Relaxed structures from a DFT study of O on As's site at the coherent twin boundary on (111) in InAs (F-43m)

They can include metastable forms and reference structures, such as a clean host or a free molecule. Learned potentials proposed many of the starting structures, and made any amorphous part.

A guest at one site (As119In120O, charge +1), relaxed in r2SCAN:
240
Lattice="12.9594 -7.4821 0 0 14.9643 0 0 0 35.287" pbc="T T T"
In 8.641 -0.002 0.004
In 4.321 7.48 0.004
In 0.001 14.962 0.285
As 10.838 -3.835 2.629
O 0.001 -0.001 2.646
As 4.223 0.012 2.629
As 8.64 -0.002 2.649
As 2.124 3.646 2.629
As 6.498 3.748 2.632
As 10.861 3.817 2.629
As 0.001 7.46 2.633
As 4.321 7.479 2.649
As 8.739 7.493 2.629
As 6.464 11.23 2.633
As 2.101 11.299 2.63
In 0.001 2.23 3.428
In 11.027 6.363 3.429
In 1.936 13.845 3.428
In 8.626 -4.982 3.515
In 10.814 -1.301 3.519
In 6.429 -1.236 3.519
In 4.336 2.501 3.516
In 8.679 2.529 3.519
In 2.147 6.181 3.519
In 6.533 6.246 3.519
In 0.001 9.957 3.515
In 4.284 10.01 3.519
As 2.095 -1.21 6.084
As 0.001 2.416 6.083
As 10.866 6.272 6.083
As 8.64 -4.989 6.154
As 10.794 -1.264 6.153
As 6.47 -1.235 6.153
As 4.321 2.493 6.154
As 8.658 2.494 6.154
As 2.167 6.218 6.153
As 6.491 6.247 6.153
As 0.001 9.974 6.153
As 4.304 9.976 6.154
In 4.286 -2.475 6.982
In 8.627 -2.5 7.046
In 10.813 1.236 7.046
In 6.484 1.26 7.046
In 0.001 4.945 6.982
In 4.335 4.982 7.046
In 8.676 5.007 6.982
In 2.149 8.718 7.046
In 6.478 8.743 7.046
In 10.797 -6.234 7.06
In 2.165 1.248 7.06
In 0.001 12.464 7.06
As 4.299 -2.483 9.648
As 0.001 4.962 9.647
As 8.661 4.999 9.648
As 10.798 -6.235 9.703
As 8.631 -2.494 9.693
As 2.162 1.247 9.702
As 10.803 1.237 9.693
As 6.486 1.253 9.693
As 4.33 4.988 9.693
As 2.157 8.719 9.693
As 6.474 8.735 9.693
As 0 12.467 9.703
In 8.633 -4.986 10.581
In 10.807 -1.264 10.562
In 2.159 -1.248 10.586
In 6.463 -1.247 10.562
In 0 2.491 10.586
In 4.326 2.496 10.581
In 8.649 2.506 10.562
In 2.153 6.219 10.562
In 6.496 6.235 10.562
In 10.801 6.234 10.586
In 0 9.967 10.581
In 4.31 9.988 10.562
As 8.639 -4.988 13.222
As 10.805 -1.252 13.207
As 2.161 -1.248 13.225
As 6.474 -1.25 13.207
As 0.001 2.494 13.225
As 4.321 2.494 13.222
As 8.642 2.499 13.207
As 2.156 6.23 13.207
As 6.486 6.233 13.207
As 10.799 6.234 13.225
As 0.001 9.974 13.222
As 4.319 9.981 13.207
In 6.478 -3.741 14.103
In 10.798 -3.741 14.107
In 0 -0.001 14.108
In 4.322 0 14.107
In 8.64 -0.001 14.085
In 2.162 3.741 14.107
In 6.482 3.741 14.103
In 10.799 3.738 14.107
In 0 7.478 14.103
In 4.32 7.481 14.085
In 8.638 7.482 14.108
In 2.16 11.22 14.107
As 6.479 -3.742 16.749
As 8.64 -0.001 16.735
As 6.481 3.74 16.749
As 0 7.48 16.749
As 4.32 7.481 16.735
As 10.799 -3.742 16.752
As 0 -0.001 16.752
As 4.321 -0.001 16.752
As 2.161 3.741 16.752
As 10.799 3.739 16.752
As 8.639 7.481 16.752
As 2.16 11.221 16.752
In 8.638 -2.492 17.632
In 2.16 1.246 17.635
In 6.483 1.245 17.632
In 10.797 1.243 17.632
In 0 4.987 17.635
In 4.321 4.99 17.632
In 8.639 4.987 17.635
In 2.162 8.725 17.632
In 6.476 8.727 17.632
In 10.799 8.728 17.635
In 0 12.468 17.635
In 4.32 12.469 17.635
As 8.639 -2.494 20.281
As 2.16 1.245 20.282
As 6.481 1.244 20.281
As 10.797 1.244 20.281
As 0 4.986 20.282
As 4.32 4.988 20.281
As 8.639 4.986 20.282
As 2.161 8.726 20.281
As 6.477 8.726 20.281
As 10.799 8.727 20.282
As 0 12.468 20.282
As 4.319 12.468 20.282
In 6.478 -1.25 21.166
In 10.8 -1.25 21.167
In -0.001 2.492 21.164
In 4.32 2.493 21.16
In 8.639 2.493 21.167
In 2.158 6.232 21.167
In 6.48 6.233 21.166
In 10.799 6.233 21.164
In -0.001 9.973 21.16
In 4.319 9.975 21.167
In 8.638 9.975 21.16
In 2.159 13.715 21.164
As 6.478 -1.252 23.816
As 10.802 -1.25 23.816
As -0.001 2.492 23.813
As 4.317 2.491 23.809
As 8.638 2.494 23.816
As 2.156 6.233 23.816
As 6.481 6.23 23.816
As 10.799 6.233 23.813
As -0.001 9.976 23.809
As 4.32 9.976 23.816
As 8.641 9.973 23.809
As 2.16 13.715 23.813
In 10.798 -3.745 24.7
In 4.317 -0.002 24.7
In 8.639 -0.003 24.694
In 2.159 3.737 24.7
In 6.473 3.735 24.704
In 10.8 3.739 24.7
In -0.001 7.486 24.704
In 4.319 7.48 24.694
In 8.64 7.48 24.7
In 2.157 11.221 24.7
In 6.485 11.217 24.704
In -0.001 14.962 24.696
As 10.802 -3.744 27.362
As 4.319 -0.004 27.362
As 8.64 -0.002 27.351
As 2.158 3.739 27.362
As 6.465 3.73 27.367
As 10.799 3.741 27.362
As 0 7.497 27.367
As 4.32 7.48 27.351
As 8.641 7.478 27.362
As 2.161 11.223 27.362
As 6.495 11.212 27.367
As 0 14.962 27.357
In 6.483 -1.253 28.229
In 10.802 -1.245 28.229
In 0.001 2.489 28.239
In 8.636 2.492 28.229
In 2.159 6.237 28.229
In 6.478 6.23 28.229
In 10.803 6.235 28.239
In 4.325 9.974 28.229
In 2.157 13.717 28.239
In 4.305 2.483 28.261
In 0.001 9.992 28.261
In 8.656 9.965 28.26
As 6.485 -1.254 30.878
As 10.801 -1.243 30.878
As 0 2.494 30.895
As 4.29 2.474 30.922
As 8.634 2.49 30.878
As 2.159 6.239 30.878
As 6.475 6.228 30.878
As 10.798 6.232 30.895
As 0 10.009 30.922
As 4.327 9.972 30.878
As 8.67 9.956 30.922
As 2.162 13.714 30.895
In 10.839 -6.26 31.814
In 4.328 -2.5 31.756
In 8.647 -2.497 31.755
In 2.122 1.222 31.815
In 6.476 1.24 31.755
In 10.798 1.251 31.755
In 0.001 4.995 31.755
In 4.314 4.985 31.755
In 8.633 4.982 31.755
In 2.163 8.733 31.755
In 6.485 8.722 31.755
In 0.001 12.514 31.815
As 8.64 -2.494 34.405
As 6.483 1.243 34.405
As 10.798 1.243 34.405
As 0.001 4.984 34.402
As 4.321 4.988 34.405
As 8.641 4.986 34.402
As 2.163 8.725 34.405
As 6.478 8.726 34.405
As 4.319 12.469 34.402
As 2.116 1.219 34.502
As 10.846 8.701 34.501
As 0.001 12.52 34.502
In 10.797 -3.739 35.277
In 4.327 -0.001 35.277
In 2.165 3.744 35.277
In 6.482 3.739 35.274
In 10.798 3.733 35.277
In 0.001 7.479 35.274
In 8.635 7.481 35.276
In 2.163 11.215 35.277
In 6.48 11.222 35.274

A guest at one site (As119In120O, charge +1), relaxed in r2SCAN:
240
Lattice="12.9594 -7.4821 0 0 14.9643 0 0 0 35.287" pbc="T T T"
As 10.798 -3.743 2.631
As 4.32 -0.001 2.631
As 8.64 -0.002 2.631
As 2.161 3.739 2.63
As 6.48 3.74 2.631
As 10.8 3.738 2.631
As -0.001 7.48 2.631
As 4.319 7.48 2.631
As 8.639 7.481 2.63
As 2.159 11.221 2.63
As 6.478 11.222 2.631
As -0.001 14.962 2.631
In 6.48 -1.248 3.507
In 10.799 -1.249 3.508
In 0 2.494 3.504
In 4.321 2.493 3.508
In 8.639 2.492 3.507
In 2.16 6.233 3.507
In 6.48 6.234 3.507
In 10.798 6.233 3.505
In 0 9.973 3.507
In 4.319 9.974 3.508
In 8.638 9.975 3.508
In 2.16 13.715 3.504
As 12.957 -4.989 6.154
As 6.478 -1.248 6.157
As 10.795 -1.249 6.158
As 4.32 2.494 6.158
As 8.638 2.492 6.157
As 12.957 2.489 6.157
As 2.159 6.233 6.157
As 6.477 6.235 6.157
As 10.796 6.233 6.155
As 4.316 9.974 6.158
As 8.634 9.976 6.158
As 2.158 13.715 6.154
In 8.636 -2.494 7.042
In 12.957 -2.494 7.034
In 2.159 1.246 7.029
In 6.479 1.245 7.041
In 10.796 1.244 7.04
In 4.319 4.989 7.04
In 8.636 4.986 7.035
In 12.957 4.985 7.028
In 2.158 8.726 7.042
In 6.475 8.728 7.041
In 10.796 8.729 7.028
In 4.319 12.468 7.034
As 8.629 -2.491 9.702
As 12.955 -2.483 9.699
As 2.161 1.25 9.692
As 6.482 1.249 9.702
As 10.794 1.239 9.701
As 4.321 4.992 9.702
As 8.625 4.981 9.7
As 12.955 4.981 9.691
As 2.156 8.721 9.702
As 6.469 8.732 9.702
As 10.79 8.732 9.691
As 4.326 12.464 9.699
In 12.954 -4.981 10.537
In 10.788 6.231 10.537
In 2.161 13.713 10.538
In 10.788 -1.253 10.589
In 6.474 -1.239 10.589
In 4.322 2.497 10.569
In 8.643 2.489 10.589
In 12.954 2.485 10.569
In 2.162 6.229 10.589
In 6.476 6.243 10.589
In 4.307 9.972 10.589
In 8.628 9.979 10.57
As 12.955 -4.936 13.216
As 10.792 -1.253 13.239
As 6.472 -1.241 13.239
As 4.328 2.501 13.217
As 8.643 2.494 13.239
As 12.956 2.48 13.217
As 2.16 6.228 13.239
As 6.479 6.241 13.239
As 10.749 6.209 13.216
As 4.308 9.976 13.239
As 8.624 9.983 13.217
As 2.201 13.691 13.216
In 12.953 7.481 13.701
In 10.765 -3.742 14.128
In 4.33 0.026 14.128
In 8.635 0 14.131
In 12.955 -0.01 14.114
In 2.186 3.739 14.128
In 6.484 3.746 14.114
In 10.812 3.715 14.128
In 4.315 7.482 14.13
In 8.62 7.509 14.129
In 2.14 11.198 14.128
In 6.467 11.228 14.114
As 10.869 -3.855 16.764
As 6.498 -3.752 16.756
As 4.183 -0.005 16.765
As 8.638 0.001 16.774
As 2.086 3.626 16.765
As 6.458 3.73 16.756
As 10.86 3.861 16.764
As -0.001 7.505 16.756
As 4.319 7.482 16.774
As 8.774 7.477 16.765
As 2.096 11.342 16.765
O -0.001 14.963 17.206
In 11.08 -6.397 17.64
In 4.331 -2.501 17.632
In 8.69 -2.54 17.636
In 12.957 -2.48 17.631
In 1.878 1.085 17.641
In 6.411 1.225 17.635
In 10.813 1.317 17.635
In 4.265 4.941 17.636
In 8.625 4.981 17.632
In 12.958 5.311 17.641
In 6.546 8.707 17.635
In 2.144 8.798 17.635
As 10.843 -6.26 20.272
As 4.318 -2.494 20.276
As 8.654 -2.497 20.273
As 2.117 1.222 20.272
As 6.471 1.237 20.273
As 10.797 1.26 20.273
As 0.001 4.984 20.275
As 4.307 4.984 20.273
As 8.643 4.989 20.276
As 2.164 8.742 20.273
As 6.49 8.719 20.273
As 0.001 12.52 20.273
In 8.659 -4.999 21.127
In 4.302 2.482 21.128
In 0.001 9.998 21.128
In 2.166 -1.25 21.199
In 6.482 -1.258 21.157
In 10.809 -1.241 21.158
In 0 2.499 21.199
In 8.63 2.496 21.157
In 2.152 6.241 21.157
In 6.478 6.224 21.157
In 10.795 6.232 21.199
In 4.331 9.978 21.158
As 8.655 -4.996 23.776
As 6.486 -1.251 23.797
As 2.166 -1.249 23.827
As 10.804 -1.242 23.797
As 0.003 2.498 23.827
As 4.31 2.486 23.777
As 8.637 2.492 23.797
As 2.161 6.241 23.796
As 6.478 6.231 23.797
As 10.798 6.233 23.827
As 0.003 9.991 23.777
As 4.328 9.974 23.797
In 6.493 -3.748 24.677
In 10.796 -3.735 24.693
In 0.002 0 24.703
In 4.331 0.001 24.693
In 8.642 -0.001 24.687
In 2.168 3.747 24.693
In 6.471 3.734 24.678
In 10.799 3.733 24.693
In 0.002 7.494 24.678
In 4.322 7.481 24.687
In 8.634 7.484 24.693
In 2.165 11.215 24.693
As 6.488 -3.741 27.331
As 10.802 -3.737 27.343
As 4.328 0.003 27.343
As 8.645 0.002 27.337
As 2.167 3.745 27.342
As 6.481 3.741 27.331
As 10.804 3.74 27.342
As 0.005 7.489 27.331
As 4.325 7.484 27.338
As 8.641 7.486 27.342
As 2.165 11.222 27.342
As 0.005 0.002 27.351
In 8.644 -4.985 28.226
In 2.168 -1.246 28.222
In 6.488 -1.248 28.219
In 10.806 -1.241 28.219
In 0.006 2.5 28.221
In 4.326 2.497 28.225
In 8.641 2.496 28.219
In 2.164 6.241 28.22
In 6.483 6.235 28.219
In 10.802 6.236 28.222
In 0.006 9.978 28.225
In 4.329 9.978 28.219
As 8.644 -4.985 30.868
As 2.166 -1.245 30.865
As 6.485 -1.245 30.863
As 10.805 -1.243 30.863
As 0.005 2.499 30.865
As 4.324 2.497 30.867
As 8.643 2.497 30.863
As 2.164 6.239 30.863
As 6.484 6.237 30.863
As 10.803 6.237 30.865
As 0.005 9.979 30.867
As 4.326 9.979 30.863
In 10.806 -6.232 31.744
In 4.326 -2.492 31.745
In 8.646 -2.49 31.744
In 2.164 1.25 31.744
In 6.485 1.249 31.745
In 10.803 1.251 31.744
In 0.005 4.993 31.746
In 4.324 4.992 31.744
In 8.643 4.991 31.745
In 2.166 8.733 31.744
In 6.484 8.731 31.745
In 0.005 12.474 31.745
As 10.803 -6.234 34.39
As 4.323 -2.493 34.391
As 8.642 -2.493 34.39
As 2.162 1.248 34.391
As 6.482 1.247 34.391
As 10.802 1.248 34.39
As 0.003 4.989 34.392
As 4.322 4.99 34.39
As 8.642 4.989 34.391
As 2.163 8.73 34.39
As 6.482 8.73 34.391
As 0.003 12.471 34.391
In 6.483 -3.74 35.269
In 10.802 -3.74 35.269
In 0.003 0.001 35.27
In 4.322 0.001 35.269
In 8.643 0.001 35.269
In 2.163 3.742 35.268
In 6.482 3.742 35.269
In 10.802 3.742 35.269
In 0.003 7.483 35.269
In 4.322 7.483 35.27
In 8.643 7.483 35.268
In 2.163 11.224 35.269

A guest at one site (As119In120O, charge +1), relaxed in r2SCAN:
240
Lattice="12.9594 -7.4821 0 0 14.9643 0 0 0 35.287" pbc="T T T"
In 8.642 0 0.001
In 4.321 7.484 0.001
As 10.798 -3.742 2.642
As 4.319 -0.002 2.641
As 12.957 0.001 2.644
As 2.158 3.741 2.641
As 6.476 3.739 2.642
As 10.798 3.741 2.642
As 8.638 7.481 2.642
As 12.958 7.481 2.642
As 2.159 11.222 2.642
As 6.479 11.22 2.644
As 8.638 -0.004 2.651
As 4.316 7.482 2.652
In 6.474 -1.252 3.527
In 10.802 -1.25 3.529
In 2.159 -1.248 3.519
In -0.001 2.494 3.519
In 4.315 2.491 3.523
In 8.638 2.495 3.522
In 12.958 2.496 3.524
In 2.153 6.233 3.527
In 6.479 6.233 3.522
In 10.798 6.234 3.522
In 4.318 9.979 3.529
In 8.64 9.974 3.524
As 12.954 -4.996 6.17
As 6.464 -1.257 6.178
As 10.801 -1.258 6.18
As 4.308 2.487 6.172
As 8.635 2.494 6.172
As 12.954 2.494 6.173
As 2.143 6.225 6.178
As 6.478 6.23 6.172
As 10.795 6.232 6.173
As 4.312 9.982 6.18
As 8.638 9.971 6.173
As 2.151 13.715 6.17
In 6.474 1.242 7.043
In 10.795 1.241 7.049
In 4.313 4.985 7.043
In 6.473 8.727 7.049
In 8.632 -2.497 7.05
In 12.953 -2.516 7.083
In 2.147 1.239 7.062
In 8.639 4.987 7.064
In 12.955 4.989 7.059
In 2.153 8.723 7.05
In 10.799 8.724 7.059
In 4.298 12.475 7.083
As 8.622 -2.501 9.709
As 2.146 1.238 9.729
As 6.47 1.238 9.7
As 10.792 1.234 9.707
As 4.308 4.983 9.7
As 8.642 4.989 9.728
As 12.949 4.98 9.724
As 2.146 8.716 9.709
As 6.465 8.729 9.707
As 10.788 8.723 9.724
As 12.947 -2.545 9.755
As 4.27 12.484 9.754
In 6.461 -1.254 10.581
In 10.787 -1.262 10.581
In 4.314 2.49 10.571
In 8.629 2.483 10.572
In 12.948 2.481 10.588
In 2.145 6.221 10.582
In 6.466 6.231 10.572
In 10.806 6.238 10.611
In 4.301 9.972 10.581
In 8.623 9.972 10.588
In 12.946 -5.046 10.664
In 2.104 13.734 10.664
As 6.457 -1.257 13.231
As 10.785 -1.255 13.229
As 4.319 2.493 13.219
As 8.617 2.471 13.219
As 12.952 2.493 13.234
As 2.14 6.22 13.231
As 6.448 6.227 13.219
As 4.306 9.967 13.229
As 8.636 9.969 13.234
As 10.779 6.223 13.275
As 12.94 -5.083 13.351
As 2.068 13.748 13.351
In 10.797 -3.74 14.11
In 4.295 0.003 14.077
In 8.621 -0.016 14.107
In 12.943 -0.002 14.098
In 2.15 3.718 14.077
In 6.476 3.739 14.104
In 10.767 3.715 14.092
In 4.297 7.474 14.107
In 8.601 7.466 14.092
In 2.159 11.22 14.11
In 6.47 11.21 14.098
In 12.849 7.418 14.416
O 12.572 7.257 16.6
As 10.869 -3.861 16.749
As 6.494 -3.732 16.746
As 4.375 -0.03 16.732
As 2.161 3.803 16.732
As 10.795 3.781 16.73
As 0.015 7.49 16.746
As 8.673 7.459 16.731
As 2.09 11.343 16.749
As 8.695 -0.032 16.753
As 6.467 3.733 16.751
As 4.321 7.545 16.753
In 12.867 5.258 17.48
In 10.989 8.514 17.479
In 8.696 -2.555 17.634
In 6.547 1.238 17.646
In 10.835 1.279 17.634
In 8.621 4.978 17.63
In 4.346 5.05 17.645
In 6.526 8.744 17.635
In 2.136 8.809 17.634
In 12.936 -2.481 17.654
In 4.32 12.444 17.654
In 2.533 1.462 17.781
As 10.883 -6.276 20.155
As 0.007 12.563 20.156
As 4.351 -2.491 20.286
As 8.678 -2.493 20.271
As 2.173 1.255 20.335
As 6.508 1.25 20.284
As 10.819 1.274 20.272
As 0.018 5.014 20.286
As 4.337 5.011 20.284
As 8.661 5 20.273
As 6.513 8.732 20.272
As 2.18 8.762 20.27
In 8.709 -5.008 21.09
In 0.018 10.046 21.09
In 12.946 -4.959 21.155
In 6.515 -1.248 21.164
In 10.818 -1.219 21.167
In 4.371 2.524 21.185
In 8.661 2.515 21.169
In 6.508 6.243 21.169
In 10.821 6.248 21.168
In 2.177 6.266 21.164
In 4.353 9.978 21.167
In 2.178 13.691 21.155
As 8.682 -4.994 23.748
As 0.016 10.016 23.748
As 2.169 -1.24 23.792
As 6.501 -1.245 23.8
As 10.814 -1.232 23.803
As 0.011 2.499 23.792
As 4.335 2.503 23.816
As 8.655 2.503 23.806
As 6.495 6.244 23.806
As 10.813 6.243 23.801
As 2.172 6.253 23.8
As 4.34 9.982 23.803
In 6.518 -3.749 24.666
In 10.813 -3.732 24.687
In 0.011 0.006 24.692
In 4.335 -0.003 24.686
In 8.654 0.01 24.697
In 10.818 3.748 24.689
In 2.165 3.756 24.686
In 6.5 3.753 24.702
In 0.012 7.519 24.667
In 4.336 7.489 24.697
In 8.655 7.495 24.689
In 2.174 11.23 24.686
As 6.5 -3.74 27.323
As 10.809 -3.733 27.337
As 0.012 0.007 27.341
As 4.33 0.004 27.337
As 8.649 0.008 27.345
As 2.168 3.749 27.337
As 6.49 3.748 27.35
As 10.813 3.748 27.34
As 0.01 7.5 27.323
As 4.331 7.487 27.345
As 8.652 7.491 27.34
As 2.171 11.229 27.337
In 8.653 -4.981 28.23
In 2.171 -1.242 28.225
In 6.491 -1.248 28.219
In 10.814 -1.236 28.218
In 0.009 2.502 28.225
In 4.327 2.499 28.225
In 8.653 2.501 28.229
In 2.165 6.246 28.22
In 6.492 6.244 28.229
In 10.81 6.242 28.225
In 0.012 9.985 28.23
In 4.336 9.984 28.218
As 8.645 -4.983 30.872
As 2.166 -1.244 30.868
As 6.485 -1.245 30.864
As 10.807 -1.242 30.863
As 0.005 2.499 30.868
As 4.325 2.498 30.869
As 8.647 2.498 30.871
As 2.163 6.24 30.864
As 6.486 6.24 30.871
As 10.805 6.239 30.868
As 0.006 9.98 30.872
As 4.327 9.982 30.863
In 10.806 -6.231 31.753
In 4.326 -2.491 31.752
In 8.647 -2.487 31.751
In 6.486 1.249 31.75
In 10.806 1.249 31.754
In 2.165 1.251 31.752
In 0.005 4.993 31.752
In 4.324 4.993 31.75
In 8.645 4.992 31.755
In 2.168 8.733 31.751
In 6.484 8.734 31.755
In 0.006 12.475 31.753
As 10.802 -6.233 34.399
As 4.323 -2.493 34.398
As 8.642 -2.491 34.398
As 2.162 1.248 34.398
As 6.483 1.247 34.398
As 10.801 1.247 34.401
As 0.002 4.99 34.399
As 4.321 4.991 34.398
As 8.641 4.989 34.4
As 2.163 8.73 34.398
As 6.48 8.73 34.401
As 0.002 12.472 34.399
In 6.483 -3.74 35.282
In 10.801 -3.739 35.28
In 0.002 0.001 35.281
In 4.322 0.001 35.279
In 2.162 3.743 35.279
In 6.48 3.741 35.28
In 10.802 3.742 35.281
In 0.002 7.484 35.282
In 8.642 7.484 35.28
In 2.163 11.224 35.28

A guest at one site (As119In120O, charge +1), relaxed in r2SCAN:
240
Lattice="12.9594 -7.4821 0 0 14.9643 0 0 0 35.287" pbc="T T T"
In 8.641 -0.001 0.002
In 4.322 7.482 0.002
As 6.484 -3.743 2.644
As 10.802 -3.742 2.642
As 0.002 -0.001 2.644
As 4.322 -0.001 2.642
As 2.162 3.741 2.642
As 6.48 3.739 2.644
As 10.801 3.74 2.642
As 0.002 7.483 2.644
As 8.642 7.481 2.642
As 2.163 11.222 2.642
As 8.642 -0.001 2.654
As 4.322 7.481 2.654
In 8.645 -4.99 3.525
In 6.479 -1.25 3.528
In 2.163 -1.248 3.521
In 10.806 -1.249 3.528
In 0.003 2.494 3.521
In 4.32 2.492 3.525
In 8.642 2.497 3.528
In 2.159 6.233 3.528
In 6.486 6.232 3.528
In 10.801 6.234 3.521
In 0.003 9.978 3.525
In 4.323 9.98 3.529
As 8.646 -4.991 6.175
As 6.474 -1.251 6.18
As 10.81 -1.254 6.18
As 2.161 -1.247 6.173
As 0.003 2.491 6.173
As 4.319 2.491 6.175
As 8.644 2.503 6.18
As 2.155 6.228 6.18
As 6.491 6.231 6.18
As 10.804 6.235 6.173
As 0.003 9.98 6.175
As 4.321 9.985 6.18
In 10.808 -6.239 7.06
In 4.31 -2.487 7.083
In 8.641 -2.494 7.051
In 2.158 1.243 7.06
In 6.484 1.247 7.051
In 10.803 1.245 7.051
In 0.003 4.973 7.083
In 4.325 4.988 7.051
In 8.656 4.995 7.083
In 2.163 8.727 7.051
In 6.481 8.73 7.051
In 0.003 12.475 7.06
As 10.801 -6.235 9.727
As 8.636 -2.494 9.71
As 2.164 1.247 9.727
As 10.805 1.24 9.71
As 6.487 1.251 9.71
As 4.329 4.988 9.71
As 2.16 8.722 9.71
As 6.478 8.733 9.71
As 0.003 12.467 9.727
As 4.292 -2.477 9.755
As 0.003 4.952 9.754
As 8.673 5.005 9.754
In 8.635 -4.985 10.588
In 10.799 -1.254 10.586
In 2.123 -1.225 10.647
In 6.478 -1.243 10.586
In 0.002 2.448 10.646
In 4.329 2.497 10.588
In 8.649 2.494 10.586
In 2.165 6.228 10.586
In 6.486 6.239 10.586
In 10.841 6.257 10.646
In 0.002 9.967 10.588
In 4.315 9.976 10.586
As 8.644 -4.99 13.233
As 6.485 -1.247 13.235
As 10.8 -1.246 13.235
As 4.321 2.492 13.233
As 8.642 2.49 13.235
As 2.165 6.236 13.235
As 6.48 6.235 13.235
As 0.003 9.977 13.233
As 4.323 9.972 13.235
As 2.119 -1.223 13.332
As 0.003 2.441 13.331
As 10.847 6.26 13.332
In 6.483 -3.743 14.104
In 10.801 -3.736 14.107
In 4.329 -0.003 14.107
In 8.642 -0.001 14.122
In 2.164 3.747 14.106
In 6.481 3.739 14.103
In 10.797 3.735 14.107
In 0.003 7.482 14.104
In 4.322 7.481 14.122
In 8.635 7.479 14.107
In 2.168 11.217 14.107
In 0.003 -0.001 14.4
As 6.499 -3.752 16.749
As 10.863 -3.819 16.746
As 4.225 -0.015 16.746
As 2.101 3.663 16.746
As 6.466 3.73 16.749
As 10.838 3.832 16.746
As 0.003 7.5 16.749
As 8.74 7.466 16.747
As 2.127 11.313 16.747
O 0.003 -0.001 16.757
As 8.642 -0.001 16.767
As 4.323 7.48 16.767
In 11.027 -6.366 17.542
In 1.936 1.115 17.542
In 0.003 12.729 17.542
In 4.338 -2.504 17.635
In 8.679 -2.533 17.636
In 6.43 1.232 17.637
In 10.816 1.297 17.636
In 4.284 4.948 17.637
In 0.002 5.004 17.635
In 8.626 4.978 17.635
In 6.534 8.714 17.636
In 2.149 8.779 17.637
As 10.867 -6.274 20.199
As 2.096 1.208 20.198
As 0.002 12.545 20.199
As 4.324 -2.496 20.275
As 8.658 -2.498 20.272
As 6.471 1.233 20.272
As 10.796 1.262 20.272
As 0.002 4.99 20.275
As 4.305 4.984 20.272
As 8.639 4.985 20.275
As 2.168 8.744 20.272
As 6.492 8.715 20.272
In 8.677 -5.01 21.097
In 4.286 2.472 21.096
In 0.001 10.016 21.096
In 2.165 -1.25 21.169
In 6.486 -1.261 21.16
In 10.81 -1.238 21.16
In 0.001 2.497 21.168
In 8.628 2.495 21.16
In 2.152 6.244 21.16
In 6.476 6.221 21.16
In 10.797 6.231 21.168
In 4.335 9.977 21.16
As 8.665 -5.003 23.753
As 6.485 -1.254 23.798
As 2.16 -1.248 23.801
As 10.803 -1.242 23.798
As 0.001 2.492 23.801
As 4.297 2.479 23.752
As 8.634 2.491 23.798
As 2.159 6.241 23.798
As 6.476 6.229 23.798
As 10.801 6.234 23.801
As 0.001 10.003 23.752
As 4.328 9.973 23.798
In 6.501 -3.755 24.668
In 10.799 -3.74 24.684
In 0 -0.002 24.693
In 4.323 -0.002 24.684
In 8.64 -0.002 24.689
In 2.161 3.742 24.684
In 6.459 3.727 24.668
In 10.798 3.737 24.684
In 0 7.505 24.668
In 4.32 7.481 24.689
In 8.637 7.48 24.684
In 2.162 11.219 24.684
As 6.489 -3.747 27.324
As 10.8 -3.741 27.336
As 0.001 -0.001 27.342
As 4.322 -0.001 27.336
As 8.641 -0.001 27.339
As 2.162 3.741 27.336
As 6.472 3.735 27.324
As 10.8 3.739 27.336
As 0.001 7.491 27.324
As 4.321 7.481 27.339
As 8.639 7.482 27.336
As 2.161 11.221 27.336
In 8.643 -4.99 28.227
In 6.482 -1.253 28.217
In 2.163 -1.249 28.222
In 10.805 -1.244 28.217
In 0.001 2.496 28.222
In 4.32 2.492 28.227
In 8.636 2.495 28.217
In 2.157 6.238 28.217
In 6.48 6.229 28.217
In 10.799 6.233 28.222
In 0.001 9.978 28.227
In 4.326 9.977 28.217
As 8.641 -4.989 30.87
As 2.162 -1.249 30.866
As 6.48 -1.25 30.863
As 10.802 -1.247 30.863
As 0.001 2.494 30.866
As 4.321 2.493 30.87
As 8.639 2.494 30.863
As 2.159 6.235 30.863
As 6.481 6.232 30.863
As 10.799 6.234 30.866
As 0.001 9.975 30.87
As 4.322 9.976 30.863
In 8.642 -2.493 31.75
In 6.482 1.244 31.75
In 10.798 1.246 31.75
In 4.32 4.99 31.75
In 2.163 8.728 31.75
In 10.802 -6.236 31.751
In 4.322 -2.495 31.751
In 2.16 1.246 31.751
In 0.001 4.989 31.751
In 8.64 4.987 31.751
In 6.48 8.727 31.75
In 0.001 12.471 31.751
As 10.801 -6.236 34.398
As 4.322 -2.495 34.398
As 8.641 -2.493 34.398
As 2.161 1.246 34.398
As 6.483 1.245 34.398
As 10.799 1.245 34.398
As 0.001 4.988 34.398
As 4.321 4.989 34.398
As 8.64 4.987 34.398
As 2.163 8.727 34.398
As 6.48 8.727 34.398
As 0.001 12.47 34.398
In 6.483 -3.742 35.281
In 10.801 -3.741 35.28
In 0.002 -0.001 35.281
In 4.322 -0.001 35.28
In 2.162 3.741 35.28
In 6.48 3.74 35.281
In 10.801 3.74 35.28
In 0.002 7.483 35.281
In 8.641 7.481 35.28
In 2.162 11.222 35.28
